Relaxed structures from a DFT study of interstitial H in amorphous Ga2O3

They can include metastable forms and reference structures, such as a clean host or a free molecule. Learned potentials proposed many of the starting structures, and made any amorphous part.

A periodic cell (Ga72HO108, net moment 1 μB), relaxed in r2SCAN:
181
Lattice="12.8193 0 0 0 12.8193 0 0 0 12.8193" pbc="T T T"
O 3.815 7.949 0.118
Ga 8.296 9.367 0.141
O 12.048 9.693 0.084
O 10.62 2.302 0.272
Ga 11.491 3.914 0.311
O 2.764 12.649 0.278
O 8.162 3.872 0.489
Ga 6.418 1.715 0.612
O 1.734 9.842 0.583
O 5.7 0.042 0.69
Ga 1.634 1.215 0.729
O 8.153 11.139 0.729
Ga 1.799 4.725 0.908
Ga 4.741 6.476 0.95
O 10.493 12.247 0.867
O 0.499 7.345 1.002
Ga 3.155 10.999 1.06
Ga 11.49 6.856 1.336
O 0.109 0.37 1.424
O 8.618 8.12 1.379
O 2.037 2.884 1.482
O 6.532 5.452 1.518
Ga 11.188 1.113 1.572
O 11.019 5.118 1.678
Ga 0.212 9.197 1.761
O 3.452 5.549 1.857
Ga 7.386 7.026 2.033
O 5.7 7.839 1.962
O 4.814 10.694 2.075
Ga 7.501 3.933 2.24
Ga 9.096 11.998 2.173
O 6.464 2.408 2.291
O 12.058 2.805 2.439
O 0.943 5.06 2.615
O 11.498 8.213 2.555
Ga 5.556 12.358 2.593
O 12.395 10.609 2.832
O 9.851 0.805 2.939
O 4.342 0.98 2.936
O 2.376 11.354 2.852
Ga 1.033 3.014 3.041
O 1.516 8.492 3.047
Ga 0.523 12.204 3.014
Ga 5.393 9.277 3.087
O 7.339 12.224 3.086
O 8.996 3.909 3.301
Ga 10.885 3.983 3.337
O 1.636 0.998 3.457
Ga 1.18 6.708 3.496
O 9.473 10.744 3.511
Ga 5.123 2.531 3.639
Ga 3.949 5.508 3.662
Ga 10.933 9.561 3.74
O 7.851 6.596 3.787
O 6.461 4.131 4.065
H 6.047 5.017 4.123
O 6.986 9.417 4.053
Ga 2.362 9.749 4.051
Ga 3.16 12.783 4.102
O 3.698 3.689 4.159
O 4.086 8.991 4.346
Ga 7.861 11.036 4.485
O 12.432 0.072 4.562
O 2.664 6.403 4.595
O 4.843 11.985 4.572
Ga 9.75 1.284 4.743
Ga 8.678 5.145 4.661
O 10.548 5.395 4.654
Ga 8.105 8.108 4.828
O 10.999 2.699 4.872
O 1.089 3.125 4.894
O 9.919 8.271 4.872
O 0.27 6.98 5.155
O 1.77 10.945 5.227
Ga 0.857 1.249 5.32
O 5.695 1.997 5.333
O 11.617 10.037 5.462
Ga 5.81 0.226 5.735
O 8.434 2.159 5.733
Ga 2.665 3.661 5.735
O 2.546 0.627 5.824
Ga 11.545 6.335 5.869
Ga 11.732 11.826 5.882
O 7.42 12.199 5.87
O 10.065 12.637 5.927
Ga 6.65 3.387 6.174
O 7.773 4.972 6.217
Ga 4.231 8.699 6.189
Ga 1.806 6.857 6.337
O 8.578 9.993 6.304
O 7.289 7.667 6.442
O 2.409 8.64 6.449
Ga 11.606 3.192 6.516
Ga 10.358 9.203 6.574
O 12.34 4.843 6.758
O 5.474 9.887 6.825
O 0.035 1.873 6.949
O 5.269 4.572 6.92
O 2.388 5.107 6.895
Ga 1.563 10.549 6.982
Ga 6.379 6.11 7.053
O 3.256 2.72 7.232
O 10.776 7.424 7.204
Ga 8.794 11.769 7.237
O 0.154 11.89 7.248
O 4.783 7.281 7.278
O 4.981 0.244 7.442
Ga 7.186 9.291 7.418
Ga 3.193 0.868 7.539
Ga 8.824 2.11 7.532
O 7.217 2.87 7.941
O 10.356 3.087 7.901
O 10.433 10.586 7.943
O 3.107 11.212 7.896
Ga 5.19 11.323 7.969
O 0.882 6.875 8.088
Ga 3.696 4.265 8.233
O 8.922 0.453 8.34
Ga 0.552 5.063 8.348
O 7.183 11.104 8.332
O 0.635 9.826 8.494
Ga 0.207 1.264 8.679
Ga 12.038 11.077 8.826
O 6.718 5.831 8.892
O 2.006 0.832 9.036
Ga 10.818 6.841 8.964
Ga 4.265 7.41 9.053
O 11.709 0.106 9.209
O 7.508 8.762 9.186
Ga 6.684 3.98 9.282
O 1.71 4.088 9.34
O 11.685 5.235 9.304
O 2.87 8.559 9.332
O 3.681 5.739 9.449
Ga 0.888 8.214 9.353
O 4.919 3.387 9.528
Ga 3.096 10.35 9.537
Ga 10.889 3.582 9.739
O 4.958 10.606 9.686
Ga 10.052 0.545 9.796
O 12.473 2.619 9.868
O 9.264 6.697 9.893
O 11.785 8.11 9.877
Ga 7.28 7.146 10.118
Ga 6.874 10.324 10.084
O 9.692 2.24 10.332
O 5.386 7.793 10.438
O 2.021 11.255 10.721
O 7.612 3.876 10.83
O 12.102 10.875 10.779
Ga 2.353 0.241 10.893
O 4.199 0.638 10.877
Ga 1.126 3.228 10.941
O 6.755 11.967 11.032
Ga 4.476 2.474 11.062
O 9.611 12.185 11.091
Ga 3.54 5.208 11.193
O 1.128 8.485 11.213
O 2.99 3.463 11.536
O 10.338 4.367 11.586
Ga 9.45 5.988 11.593
Ga 11.229 8.564 11.567
O 1.259 1.455 11.706
O 6.834 9.352 11.817
O 9.708 9.621 11.778
Ga 0.784 10.25 11.768
O 7.666 6.418 11.859
Ga 5.018 8.906 11.903
Ga 5.111 12.145 11.894
Ga 9.025 2.793 12.009
O 5.077 5.572 12.155
Ga 10.809 11.173 12.183
Ga 8.134 12.366 12.163
Ga 6.746 4.701 12.308
O 2.226 5.901 12.283
O 4.246 10.568 12.26
O 5.608 2.941 12.399
O 0.368 4.08 12.489
O 10.761 7.009 12.454
O 8.038 1.285 12.658
Ga 1.949 7.705 12.681

A periodic cell (Ga72HO108, net moment 1 μB), relaxed in HSE06:
181
Lattice="12.8193 0 0 0 12.8193 0 0 0 12.8193" pbc="T T T"
O 3.806 7.937 0.099
Ga 8.282 9.384 0.132
O 12.047 9.689 0.074
O 10.613 2.317 0.288
Ga 11.482 3.925 0.311
O 2.768 12.655 0.292
O 8.143 3.869 0.486
Ga 6.421 1.726 0.611
O 1.724 9.86 0.589
O 5.699 0.055 0.69
Ga 1.63 1.213 0.723
O 8.16 11.156 0.715
Ga 1.799 4.72 0.922
Ga 4.727 6.465 0.935
O 10.499 12.251 0.861
O 0.496 7.354 0.987
Ga 3.145 11.006 1.064
Ga 11.495 6.862 1.332
O 0.109 0.387 1.443
O 8.57 8.138 1.369
O 2.025 2.879 1.486
O 6.529 5.462 1.517
Ga 11.187 1.118 1.571
O 11.037 5.125 1.682
Ga 0.211 9.198 1.757
O 3.452 5.541 1.857
Ga 7.356 7.042 2.037
O 5.665 7.836 1.972
O 4.8 10.703 2.084
Ga 7.497 3.949 2.238
Ga 9.1 12.003 2.163
O 6.451 2.433 2.282
O 12.052 2.81 2.458
O 11.49 8.222 2.541
O 0.95 5.066 2.623
Ga 5.554 12.364 2.586
O 12.396 10.609 2.826
O 9.859 0.802 2.94
O 4.352 0.989 2.94
O 2.37 11.359 2.873
Ga 1.024 3.006 3.042
Ga 0.522 12.203 3.019
O 1.502 8.485 3.054
Ga 5.372 9.281 3.09
O 7.337 12.23 3.07
O 8.999 3.952 3.29
Ga 10.886 3.992 3.341
O 1.637 0.998 3.466
Ga 1.193 6.703 3.515
O 9.463 10.748 3.499
Ga 5.131 2.534 3.649
Ga 3.955 5.505 3.658
Ga 10.925 9.567 3.728
O 7.848 6.62 3.783
O 6.969 9.432 4.049
O 6.472 4.13 4.074
H 6.066 5.011 4.142
Ga 2.35 9.747 4.051
Ga 3.169 12.798 4.092
O 3.713 3.693 4.173
O 4.074 9.001 4.355
Ga 7.852 11.048 4.466
O 12.443 0.066 4.571
Ga 8.7 5.188 4.647
O 2.678 6.399 4.596
O 4.845 12.002 4.567
Ga 9.767 1.28 4.742
O 10.568 5.403 4.663
Ga 8.092 8.132 4.822
O 10.994 2.708 4.881
O 1.099 3.117 4.894
O 9.9 8.291 4.862
O 0.286 6.953 5.174
O 1.733 10.902 5.243
Ga 0.869 1.241 5.32
O 5.719 1.998 5.334
O 11.597 10.04 5.449
Ga 5.811 0.227 5.737
O 8.445 2.15 5.728
Ga 2.661 3.673 5.734
O 2.551 0.616 5.825
Ga 11.569 6.313 5.896
Ga 11.736 11.819 5.884
O 7.421 12.197 5.859
O 10.071 12.637 5.925
Ga 6.704 3.388 6.146
O 7.799 4.987 6.198
Ga 4.232 8.684 6.193
O 8.572 9.995 6.311
Ga 1.818 6.839 6.353
O 7.294 7.679 6.437
Ga 11.621 3.177 6.522
O 2.423 8.61 6.479
Ga 10.35 9.202 6.559
O 12.357 4.823 6.783
O 5.465 9.882 6.825
O 0.045 1.857 6.946
O 5.317 4.578 6.903
O 2.437 5.114 6.897
Ga 1.559 10.535 6.997
Ga 6.417 6.117 7.054
O 3.259 2.738 7.234
O 10.777 7.423 7.198
Ga 8.79 11.763 7.228
O 4.81 7.28 7.289
O 0.144 11.87 7.257
O 4.964 0.229 7.434
Ga 7.177 9.3 7.417
Ga 3.197 0.893 7.532
Ga 8.838 2.094 7.523
O 7.252 2.887 7.923
O 10.369 3.058 7.899
O 10.435 10.574 7.935
O 3.103 11.179 7.905
Ga 5.164 11.31 7.967
O 0.871 6.869 8.097
Ga 3.809 4.29 8.167
O 8.93 0.444 8.334
O 7.165 11.107 8.328
Ga 0.512 5.078 8.404
O 0.635 9.82 8.509
Ga 0.203 1.252 8.677
Ga 12.031 11.067 8.828
O 6.749 5.825 8.886
O 2.006 0.827 9.023
Ga 10.795 6.862 8.965
Ga 4.267 7.399 9.054
O 11.707 0.099 9.207
O 7.486 8.768 9.183
Ga 6.717 3.975 9.277
O 11.625 5.238 9.295
O 2.871 8.54 9.349
O 1.661 4.169 9.43
O 3.728 5.71 9.434
Ga 0.886 8.209 9.358
O 4.956 3.368 9.502
Ga 3.086 10.332 9.545
Ga 10.885 3.567 9.736
O 4.946 10.596 9.685
Ga 10.052 0.541 9.793
O 12.471 2.611 9.857
O 9.256 6.735 9.909
O 11.787 8.095 9.896
Ga 7.271 7.152 10.118
Ga 6.853 10.328 10.076
O 9.701 2.232 10.343
O 5.383 7.789 10.439
O 2.026 11.253 10.73
O 7.628 3.875 10.828
O 12.103 10.881 10.783
Ga 2.352 0.241 10.879
O 4.194 0.632 10.879
Ga 4.49 2.466 11.035
Ga 1.111 3.226 10.957
O 6.743 11.963 11.035
O 9.609 12.189 11.09
Ga 3.519 5.177 11.171
O 1.135 8.487 11.213
O 3.001 3.432 11.516
O 10.332 4.372 11.591
Ga 9.44 5.988 11.59
Ga 11.216 8.561 11.576
O 1.256 1.445 11.702
O 7.655 6.405 11.846
O 6.824 9.357 11.809
O 9.708 9.627 11.786
Ga 0.781 10.245 11.769
Ga 5.01 8.907 11.898
Ga 5.104 12.148 11.904
Ga 9.022 2.796 12.013
Ga 8.128 12.375 12.149
O 5.059 5.548 12.15
Ga 10.806 11.175 12.18
Ga 6.736 4.695 12.296
O 2.229 5.878 12.286
O 4.25 10.568 12.272
O 5.623 2.928 12.368
O 0.364 4.068 12.507
O 10.738 7.013 12.464
O 8.036 1.288 12.654
Ga 1.944 7.682 12.667

A periodic cell (Ga72HO108, charge -1), relaxed in r2SCAN:
181
Lattice="12.8193 0 0 0 12.8193 0 0 0 12.8193" pbc="T T T"
O 3.783 7.916 0.092
Ga 8.29 9.357 0.121
O 12.043 9.681 0.089
O 10.61 2.304 0.308
O 2.772 12.658 0.275
Ga 11.476 3.918 0.365
O 8.079 3.834 0.522
Ga 6.453 1.703 0.567
O 1.724 9.87 0.613
O 5.712 0.028 0.663
Ga 1.631 1.216 0.725
O 8.161 11.13 0.707
O 10.503 12.242 0.849
Ga 4.694 6.396 0.887
Ga 1.848 4.711 1.016
O 0.488 7.347 0.995
Ga 3.159 11.008 1.068
O 8.605 8.088 1.329
Ga 11.485 6.855 1.36
O 0.124 0.363 1.453
O 2.079 2.861 1.515
O 6.448 5.438 1.478
Ga 11.204 1.103 1.577
O 11.029 5.126 1.721
O 5.696 7.888 1.835
Ga 0.224 9.177 1.775
O 3.498 5.559 1.987
Ga 7.338 7.002 1.954
O 4.804 10.72 2.081
Ga 9.099 11.991 2.153
O 6.483 2.305 2.256
Ga 7.411 3.903 2.333
O 12.072 2.793 2.461
O 11.49 8.227 2.553
Ga 5.565 12.396 2.576
O 0.94 5.046 2.66
O 12.412 10.598 2.844
O 9.879 0.779 2.935
O 2.379 11.371 2.882
O 4.356 1.01 2.953
Ga 5.385 9.259 3.038
Ga 0.538 12.192 3.038
Ga 1.044 2.99 3.065
O 1.53 8.454 3.068
O 7.347 12.221 3.062
O 9.021 3.926 3.27
Ga 10.901 3.979 3.36
O 1.643 1.012 3.486
O 9.475 10.746 3.502
Ga 1.248 6.665 3.561
Ga 5.185 2.571 3.676
O 7.923 6.632 3.682
Ga 10.942 9.572 3.746
Ga 4.125 5.522 3.785
O 6.442 4.027 4.045
O 6.976 9.428 4.018
Ga 3.199 0.006 4.102
H 5.335 6.396 4.142
Ga 2.361 9.748 4.052
O 3.712 3.729 4.209
O 4.084 8.99 4.322
Ga 7.851 11.042 4.467
O 12.447 0.06 4.58
Ga 8.696 5.195 4.582
O 4.848 11.983 4.579
Ga 9.79 1.268 4.727
O 10.586 5.394 4.672
O 2.676 6.298 4.683
Ga 8.111 8.116 4.751
O 11.023 2.692 4.884
O 1.079 3.129 4.919
O 9.918 8.296 4.861
O 0.281 6.969 5.189
O 1.702 10.887 5.247
Ga 0.882 1.24 5.329
O 5.638 1.969 5.399
O 11.616 10.043 5.476
O 8.443 2.132 5.663
Ga 2.631 3.74 5.74
Ga 5.806 0.215 5.757
O 2.559 0.601 5.847
Ga 6.739 3.428 5.94
Ga 11.571 6.308 5.917
Ga 11.751 11.824 5.911
O 7.429 12.205 5.856
O 10.086 12.646 5.947
O 7.861 5.016 6.166
Ga 4.256 8.661 6.159
O 8.587 10.017 6.3
Ga 1.813 6.837 6.377
O 7.316 7.692 6.381
Ga 11.644 3.183 6.525
O 2.445 8.608 6.483
Ga 10.346 9.204 6.568
O 5.339 4.614 6.776
O 12.379 4.824 6.825
O 5.475 9.887 6.784
O 0.051 1.841 6.938
O 2.377 5.101 7.011
Ga 6.468 6.118 6.991
Ga 1.569 10.51 7.005
O 10.745 7.424 7.208
Ga 8.781 11.771 7.233
O 3.227 2.766 7.259
O 4.844 7.282 7.276
O 0.166 11.889 7.289
Ga 7.182 9.295 7.385
O 4.971 0.216 7.472
Ga 3.225 0.92 7.542
Ga 8.822 2.102 7.462
O 7.261 2.939 7.821
O 10.372 3.031 7.883
O 3.109 11.138 7.919
O 10.439 10.58 7.956
Ga 5.142 11.281 7.965
Ga 3.999 4.287 8.065
O 0.807 6.918 8.072
O 8.897 0.467 8.331
O 7.169 11.094 8.318
Ga 0.515 5.13 8.474
O 0.64 9.818 8.525
Ga 0.224 1.207 8.65
O 6.779 5.809 8.839
Ga 12.036 11.069 8.85
O 2.027 0.832 9.033
Ga 10.749 6.879 8.979
Ga 4.286 7.374 9.042
O 7.478 8.737 9.148
O 11.704 0.111 9.23
Ga 6.791 3.957 9.245
O 11.558 5.251 9.288
O 5.031 3.298 9.423
O 3.835 5.645 9.362
Ga 0.869 8.203 9.378
O 2.868 8.49 9.374
Ga 3.089 10.292 9.567
O 12.575 2.699 9.719
Ga 10.899 3.562 9.706
O 4.954 10.545 9.681
Ga 10.032 0.547 9.78
O 1.52 4.644 9.888
O 11.768 8.105 9.9
O 9.231 6.758 9.96
Ga 7.256 7.126 10.113
Ga 6.863 10.296 10.059
O 9.763 2.238 10.371
O 5.388 7.758 10.445
O 2.027 11.238 10.735
O 4.199 0.587 10.842
O 7.657 3.874 10.825
O 12.122 10.888 10.793
Ga 2.347 0.237 10.902
Ga 4.522 2.428 10.962
Ga 1.062 3.233 11.03
O 6.749 11.941 11.008
Ga 3.34 5.106 11.056
O 9.609 12.158 11.055
O 1.118 8.468 11.235
O 2.99 3.312 11.437
O 10.329 4.372 11.639
Ga 9.406 5.973 11.633
Ga 11.217 8.536 11.598
O 1.179 1.407 11.71
O 6.834 9.336 11.793
O 9.71 9.615 11.768
Ga 0.787 10.24 11.794
O 7.607 6.38 11.866
Ga 5.022 8.87 11.922
Ga 5.111 12.117 11.884
Ga 9.027 2.818 12.037
O 4.957 5.463 12.088
Ga 8.134 12.342 12.128
Ga 10.81 11.165 12.17
O 5.625 2.883 12.318
Ga 6.673 4.658 12.3
O 4.248 10.54 12.266
O 2.262 5.829 12.385
O 10.74 6.991 12.482
O 8.061 1.263 12.6
O 0.37 4.02 12.611
Ga 1.935 7.641 12.675

A periodic cell (Ga72HO108, charge -1), relaxed in HSE06:
181
Lattice="12.8193 0 0 0 12.8193 0 0 0 12.8193" pbc="T T T"
O 3.784 7.906 0.083
Ga 8.281 9.372 0.114
O 12.046 9.68 0.078
O 10.604 2.319 0.318
O 2.773 12.66 0.29
Ga 11.471 3.928 0.359
O 8.064 3.831 0.514
Ga 6.454 1.716 0.562
O 1.719 9.882 0.617
O 5.711 0.042 0.662
Ga 1.629 1.214 0.722
O 8.17 11.145 0.694
O 10.508 12.248 0.842
Ga 4.697 6.396 0.894
Ga 1.847 4.709 1.023
O 0.486 7.358 0.986
Ga 3.153 11.012 1.073
O 8.569 8.103 1.319
Ga 11.489 6.863 1.354
O 0.122 0.38 1.465
O 2.064 2.86 1.514
O 6.459 5.454 1.483
Ga 11.201 1.11 1.574
O 11.049 5.134 1.719
Ga 0.223 9.181 1.772
O 5.674 7.889 1.862
O 3.502 5.553 1.983
Ga 7.322 7.021 1.973
O 4.794 10.729 2.09
Ga 9.106 11.994 2.145
O 6.469 2.331 2.243
Ga 7.409 3.917 2.329
O 12.065 2.802 2.473
O 11.484 8.236 2.541
Ga 5.566 12.402 2.569
O 0.948 5.052 2.662
O 12.411 10.6 2.837
O 9.889 0.774 2.936
O 2.375 11.372 2.899
O 4.37 1.018 2.961
Ga 0.537 12.192 3.039
O 7.348 12.223 3.048
Ga 1.034 2.983 3.063
O 1.516 8.451 3.073
Ga 5.371 9.269 3.052
O 9.024 3.957 3.254
Ga 10.897 3.989 3.361
O 1.645 1.01 3.485
O 9.466 10.746 3.49
Ga 1.25 6.664 3.57
Ga 5.2 2.576 3.685
O 7.923 6.649 3.691
Ga 10.934 9.573 3.738
Ga 4.118 5.526 3.78
O 6.968 9.437 4.024
Ga 3.206 0.014 4.09
O 6.465 4.021 4.053
H 5.34 6.387 4.136
Ga 2.351 9.744 4.054
O 3.733 3.733 4.218
O 4.074 9 4.335
Ga 7.846 11.05 4.448
O 12.461 0.056 4.586
Ga 8.692 5.206 4.578
O 4.852 11.995 4.572
Ga 9.804 1.263 4.728
O 10.584 5.392 4.684
O 2.68 6.307 4.676
Ga 8.101 8.13 4.764
O 11.023 2.696 4.888
O 1.099 3.119 4.914
O 9.905 8.309 4.859
O 0.287 6.942 5.199
Ga 0.892 1.236 5.326
O 1.673 10.85 5.259
O 5.662 1.966 5.399
O 11.6 10.044 5.463
O 8.458 2.124 5.662
Ga 2.644 3.737 5.736
Ga 5.81 0.212 5.755
O 2.562 0.588 5.84
O 7.43 12.195 5.848
Ga 6.749 3.433 5.945
Ga 11.579 6.291 5.929
Ga 11.758 11.816 5.907
O 10.093 12.637 5.939
O 7.865 5.023 6.163
Ga 4.25 8.653 6.169
O 8.585 10.011 6.315
Ga 1.818 6.821 6.383
O 7.309 7.697 6.387
Ga 11.651 3.169 6.527
O 2.448 8.585 6.502
Ga 10.344 9.203 6.56
O 5.356 4.611 6.79
O 12.382 4.809 6.84
O 5.467 9.878 6.794
O 0.058 1.831 6.935
O 2.41 5.101 6.996
Ga 6.475 6.118 6.997
Ga 1.565 10.498 7.014
O 10.754 7.423 7.205
Ga 8.782 11.764 7.223
O 3.235 2.764 7.252
O 4.85 7.28 7.287
O 0.158 11.87 7.292
Ga 7.175 9.298 7.39
O 4.959 0.201 7.459
Ga 3.225 0.924 7.53
Ga 8.829 2.093 7.456
O 7.28 2.944 7.818
O 10.381 3.01 7.882
O 3.104 11.119 7.921
O 10.445 10.572 7.952
Ga 5.133 11.273 7.965
Ga 4.002 4.29 8.06
O 0.809 6.905 8.083
O 8.911 0.459 8.321
O 7.157 11.095 8.318
Ga 0.484 5.135 8.5
O 0.641 9.813 8.536
Ga 0.225 1.207 8.65
O 6.789 5.808 8.841
Ga 12.034 11.065 8.849
O 2.027 0.823 9.021
Ga 10.745 6.889 8.978
Ga 4.282 7.364 9.046
O 11.709 0.11 9.228
Ga 6.793 3.955 9.238
O 7.465 8.744 9.152
O 11.528 5.247 9.283
O 5.038 3.295 9.415
O 3.832 5.636 9.373
Ga 0.875 8.198 9.38
O 2.87 8.485 9.378
Ga 3.082 10.285 9.567
O 12.577 2.696 9.719
Ga 10.9 3.549 9.699
O 4.943 10.548 9.683
Ga 10.037 0.544 9.775
O 1.505 4.642 9.887
O 11.777 8.089 9.916
O 9.233 6.779 9.961
Ga 7.252 7.13 10.109
Ga 6.845 10.299 10.057
O 9.774 2.233 10.376
O 5.384 7.76 10.444
O 2.034 11.237 10.741
O 7.656 3.867 10.817
O 12.125 10.892 10.794
Ga 2.348 0.236 10.889
O 4.194 0.587 10.851
Ga 4.526 2.425 10.95
Ga 1.064 3.236 11.033
O 6.741 11.937 11.014
Ga 3.354 5.102 11.069
O 9.61 12.165 11.053
O 1.134 8.47 11.234
O 2.995 3.312 11.415
O 10.322 4.377 11.642
Ga 9.406 5.979 11.623
Ga 11.21 8.539 11.602
O 1.195 1.407 11.706
O 7.608 6.369 11.846
O 6.825 9.34 11.791
O 9.713 9.623 11.775
Ga 0.788 10.235 11.792
Ga 5.015 8.872 11.917
Ga 5.108 12.12 11.893
Ga 9.023 2.822 12.034
O 4.961 5.46 12.1
Ga 8.133 12.353 12.117
Ga 10.81 11.169 12.165
O 5.628 2.879 12.3
Ga 6.677 4.657 12.288
O 4.254 10.542 12.277
O 2.263 5.82 12.389
O 10.726 6.999 12.486
O 8.056 1.268 12.591
O 0.366 4.014 12.611
Ga 1.936 7.631 12.671

A periodic cell (Ga72HO108, charge +1), relaxed in r2SCAN:
181
Lattice="12.8193 0 0 0 12.8193 0 0 0 12.8193" pbc="T T T"
O 3.841 7.91 0.055
Ga 8.325 9.381 0.106
O 12.096 9.705 0.116
O 10.559 2.317 0.315
H 4.573 2.975 0.272
O 2.775 12.655 0.262
Ga 11.458 3.911 0.38
O 7.827 3.631 0.556
O 1.783 9.819 0.606
O 5.821 0.113 0.695
Ga 1.614 1.202 0.726
Ga 6.661 1.799 0.702
O 8.166 11.143 0.711
Ga 1.807 4.697 0.944
Ga 4.727 6.433 0.874
O 10.508 12.252 0.873
O 0.546 7.322 1.017
Ga 3.172 11.006 1.066
O 0.104 0.368 1.443
O 6.561 5.604 1.359
Ga 11.531 6.854 1.356
O 8.627 8.153 1.357
O 2.055 2.856 1.483
Ga 11.186 1.123 1.589
O 10.996 5.139 1.721
Ga 0.259 9.157 1.788
O 3.556 5.441 1.87
Ga 7.342 7.151 2.037
O 5.621 7.855 2.014
O 4.818 10.762 2.069
Ga 9.104 11.995 2.161
O 6.53 2.335 2.433
O 12.048 2.83 2.442
Ga 7.24 4.064 2.361
O 11.517 8.216 2.554
Ga 5.583 12.43 2.561
O 1.029 5.04 2.656
O 12.434 10.578 2.841
O 9.839 0.813 2.937
O 4.307 1.007 2.881
O 2.373 11.383 2.874
Ga 0.516 12.188 3.017
Ga 1.056 2.999 3.078
O 1.579 8.455 3.076
Ga 5.372 9.337 3.079
O 7.36 12.251 3.073
Ga 10.813 3.975 3.337
O 8.856 4.054 3.29
O 1.611 1.025 3.48
Ga 1.441 6.651 3.533
O 9.486 10.761 3.512
Ga 5.048 2.547 3.648
Ga 4.058 5.165 3.642
O 5.769 4.401 3.675
Ga 10.945 9.569 3.723
O 7.822 6.693 3.766
O 6.971 9.477 4.04
Ga 3.174 0.009 4.074
Ga 2.36 9.769 4.065
O 3.407 3.478 4.182
O 4.094 9.077 4.362
Ga 7.865 11.08 4.473
O 12.404 0.037 4.553
Ga 8.747 5.329 4.621
O 3.003 6.358 4.559
O 4.862 12.061 4.556
Ga 9.722 1.26 4.739
O 10.613 5.417 4.668
Ga 8.099 8.197 4.813
O 9.915 8.288 4.843
O 10.907 2.723 4.86
O 0.898 3.106 4.954
O 0.466 6.827 5.163
Ga 0.833 1.188 5.316
O 5.712 2.062 5.325
O 1.714 10.919 5.252
O 11.632 10.028 5.455
Ga 5.832 0.273 5.729
O 8.396 2.111 5.747
O 2.547 0.633 5.822
Ga 2.495 3.574 5.802
Ga 11.693 6.285 5.884
Ga 11.726 11.809 5.902
O 7.427 12.219 5.874
O 10.065 12.643 5.946
O 7.706 4.959 6.045
Ga 6.745 3.336 6.197
Ga 4.265 8.688 6.171
O 8.586 9.997 6.286
Ga 1.921 6.81 6.397
O 7.336 7.667 6.432
Ga 11.679 3.173 6.456
O 2.458 8.596 6.471
Ga 10.369 9.187 6.544
O 5.495 9.886 6.808
O 0.008 1.791 6.934
O 5.343 4.546 6.869
O 12.396 4.808 6.854
O 2.431 5.068 6.926
Ga 6.426 6.109 7.003
Ga 1.56 10.554 7.004
O 10.844 7.407 7.152
Ga 8.798 11.761 7.246
O 3.179 2.705 7.314
O 4.828 7.259 7.258
O 0.143 11.898 7.282
O 4.992 0.253 7.434
Ga 7.199 9.298 7.401
Ga 8.884 2.07 7.524
Ga 3.189 0.822 7.551
O 10.398 3.068 7.835
O 10.444 10.564 7.929
O 3.116 11.219 7.899
O 7.319 2.907 7.958
Ga 5.208 11.322 7.951
Ga 3.913 4.272 8.074
O 0.896 6.878 8.089
O 7.196 11.115 8.319
O 8.948 0.441 8.365
Ga 0.515 5.112 8.501
O 0.663 9.823 8.505
Ga 0.216 1.174 8.648
O 6.806 5.807 8.843
Ga 10.81 6.883 8.927
Ga 12.03 11.043 8.852
Ga 4.302 7.388 9.042
O 2.012 0.802 9.055
O 7.526 8.774 9.158
O 11.728 0.076 9.286
Ga 6.738 3.983 9.295
O 11.599 5.254 9.35
O 3.845 5.657 9.359
Ga 0.909 8.209 9.357
O 2.897 8.521 9.364
O 4.994 3.295 9.45
Ga 3.116 10.328 9.532
Ga 10.917 3.549 9.634
O 4.977 10.538 9.642
O 12.556 2.663 9.722
Ga 10.065 0.552 9.827
O 1.616 4.489 9.781
O 11.806 8.111 9.85
O 9.275 6.747 9.875
Ga 7.309 7.16 10.069
Ga 6.877 10.323 10.063
O 9.744 2.28 10.324
O 5.425 7.751 10.432
O 2.033 11.211 10.731
O 4.196 0.543 10.824
O 12.111 10.799 10.787
Ga 2.335 0.198 10.922
Ga 4.438 2.362 10.894
O 7.496 3.791 10.916
Ga 1.056 3.197 11.014
Ga 3.374 5.096 11.047
O 6.747 11.952 11.011
O 9.64 12.159 11.085
O 1.117 8.448 11.228
O 2.998 3.317 11.507
Ga 9.528 6.077 11.578
Ga 11.308 8.599 11.556
O 1.182 1.398 11.708
O 10.236 4.392 11.706
O 7.714 6.442 11.812
O 6.861 9.342 11.787
O 9.756 9.616 11.778
Ga 0.819 10.223 11.8
Ga 5.041 8.912 11.872
Ga 9.011 2.843 12.004
Ga 5.153 12.172 11.959
O 4.996 5.402 12.101
Ga 8.14 12.332 12.123
Ga 10.837 11.17 12.203
Ga 6.779 4.854 12.306
O 2.27 5.839 12.334
O 4.287 10.576 12.268
O 8.051 1.274 12.474
O 5.323 2.708 12.536
O 10.842 7.04 12.452
O 0.337 4.043 12.562
Ga 1.968 7.656 12.668
